Relaxed structures: Ti6In2N

One point defect at a time was put into Ti6In2N: In vacancy; O interstitial. The perfect cell has 27 atoms. Its lattice was held, and the atoms relaxed.

A neutral In vacancy in Ti6In2N (P-3m1), 27-atom cell, relaxed in r2SCAN:
{"group": "R3", "cell": {"a": 10.275, "c": 14.378}, "sites": [["In", "3a", 0, 0, 0.0819], ["In", "3a", 0, 0, 0.7496], ["In", "9b", 0.0008, 0.3335, 0.2505], ["N", "9b", 0.001, 0.6698, 0.3345], ["Ti", "9b", 0, 0.8282, 0.9145], ["Ti", "9b", 0.0002, 0.5037, 0.418], ["Ti", "9b", 0.0003, 0.831, 0.5815], ["Ti", "9b", 0.0018, 0.5033, 0.0852], ["Ti", "9b", 0.1639, 0.8293, 0.0854], ["Ti", "9b", 0.1647, 0.6673, 0.9147]]}

A neutral In vacancy in Ti6In2N (P-3m1), 27-atom cell, relaxed in PBEsol:
{"group": "R3", "cell": {"a": 10.18, "c": 14.266}, "sites": [["In", "3a", 0, 0, 0.0816], ["In", "3a", 0, 0, 0.7491], ["In", "9b", 0.0007, 0.3337, 0.2506], ["N", "9b", 0.001, 0.6695, 0.3345], ["Ti", "9b", 0, 0.8312, 0.2488], ["Ti", "9b", 0.0002, 0.5038, 0.4182], ["Ti", "9b", 0.0002, 0.8304, 0.5811], ["Ti", "9b", 0.0021, 0.5026, 0.0848], ["Ti", "9b", 0.1619, 0.6674, 0.5814], ["Ti", "9b", 0.1645, 0.83, 0.0851]]}

A neutral In vacancy in Ti6In2N (P-3m1), 27-atom cell, relaxed in r2SCAN+D3(BJ)-ATM:
{"group": "R3", "cell": {"a": 10.229, "c": 14.333}, "sites": [["In", "3a", 0, 0, 0.4161], ["In", "3a", 0, 0, 0.7483], ["In", "9b", 0.0007, 0.3335, 0.9173], ["N", "9b", 0.0011, 0.6699, 0.0011], ["Ti", "9b", 0.0001, 0.5034, 0.0848], ["Ti", "9b", 0.0004, 0.8315, 0.2479], ["Ti", "9b", 0.0022, 0.5029, 0.7519], ["Ti", "9b", 0.1619, 0.6667, 0.2477], ["Ti", "9b", 0.1645, 0.8295, 0.7523], ["Ti", "9b", 0.1654, 0.6672, 0.5815]]}

A neutral O interstitial in Ti6In2N (P-3m1), 27-atom cell, relaxed in r2SCAN:
{"group": "P-1", "cell": {"a": 7.626, "b": 7.626, "c": 7.626, "alpha": 84.7, "beta": 84.7, "gamma": 84.7}, "sites": [["In", "2i", 0.0873, 0.7178, 0.406], ["In", "2i", 0.2483, 0.5869, 0.9164], ["In", "2i", 0.4184, 0.0808, 0.7474], ["N", "1a", 0, 0, 0], ["N", "2i", 0.3378, 0.327, 0.33], ["O", "1b", 0, 0, 0.5], ["Ti", "2i", 0.0751, 0.9218, 0.7456], ["Ti", "2i", 0.0881, 0.2472, 0.9227], ["Ti", "2i", 0.0903, 0.4001, 0.2407], ["Ti", "2i", 0.2397, 0.0845, 0.4145], ["Ti", "2i", 0.249, 0.9243, 0.0839], ["Ti", "2i", 0.2641, 0.4135, 0.5821], ["Ti", "2i", 0.4137, 0.2482, 0.0813], ["Ti", "2i", 0.416, 0.7468, 0.5815], ["Ti", "2i", 0.4233, 0.5779, 0.2513]]}

A neutral O interstitial in Ti6In2N (P-3m1), 27-atom cell, relaxed in PBEsol:
{"group": "P-1", "cell": {"a": 7.56, "b": 7.56, "c": 7.56, "alpha": 84.64, "beta": 84.64, "gamma": 84.64}, "sites": [["In", "2i", 0.0872, 0.7171, 0.4054], ["In", "2i", 0.2484, 0.5873, 0.9168], ["In", "2i", 0.4184, 0.0803, 0.7471], ["N", "1a", 0, 0, 0], ["N", "2i", 0.3376, 0.3274, 0.3302], ["O", "1b", 0, 0, 0.5], ["Ti", "2i", 0.0762, 0.9221, 0.7464], ["Ti", "2i", 0.0876, 0.2476, 0.9218], ["Ti", "2i", 0.0903, 0.3995, 0.2405], ["Ti", "2i", 0.2413, 0.0847, 0.4152], ["Ti", "2i", 0.2486, 0.9248, 0.0843], ["Ti", "2i", 0.2633, 0.4131, 0.5821], ["Ti", "2i", 0.4149, 0.2484, 0.0813], ["Ti", "2i", 0.4159, 0.7458, 0.5816], ["Ti", "2i", 0.4232, 0.5777, 0.2499]]}

A neutral O interstitial in Ti6In2N (P-3m1), 27-atom cell, relaxed in r2SCAN+D3(BJ)-ATM:
{"group": "P-1", "cell": {"a": 7.596, "b": 7.596, "c": 7.596, "alpha": 84.64, "beta": 84.64, "gamma": 84.64}, "sites": [["In", "2i", 0.0805, 0.7472, 0.4181], ["In", "2i", 0.2818, 0.594, 0.9127], ["In", "2i", 0.413, 0.0834, 0.7515], ["N", "1a", 0, 0, 0], ["N", "2i", 0.3275, 0.3299, 0.3377], ["O", "1c", 0, 0.5, 0], ["Ti", "2i", 0.0761, 0.9159, 0.7504], ["Ti", "2i", 0.0788, 0.2542, 0.9245], ["Ti", "2i", 0.0843, 0.4143, 0.2404], ["Ti", "2i", 0.2479, 0.9223, 0.0882], ["Ti", "2i", 0.2481, 0.0808, 0.4139], ["Ti", "2i", 0.2532, 0.4185, 0.5844], ["Ti", "2i", 0.4008, 0.2407, 0.0894], ["Ti", "2i", 0.4137, 0.5828, 0.2635], ["Ti", "2i", 0.4213, 0.7489, 0.5766]]}
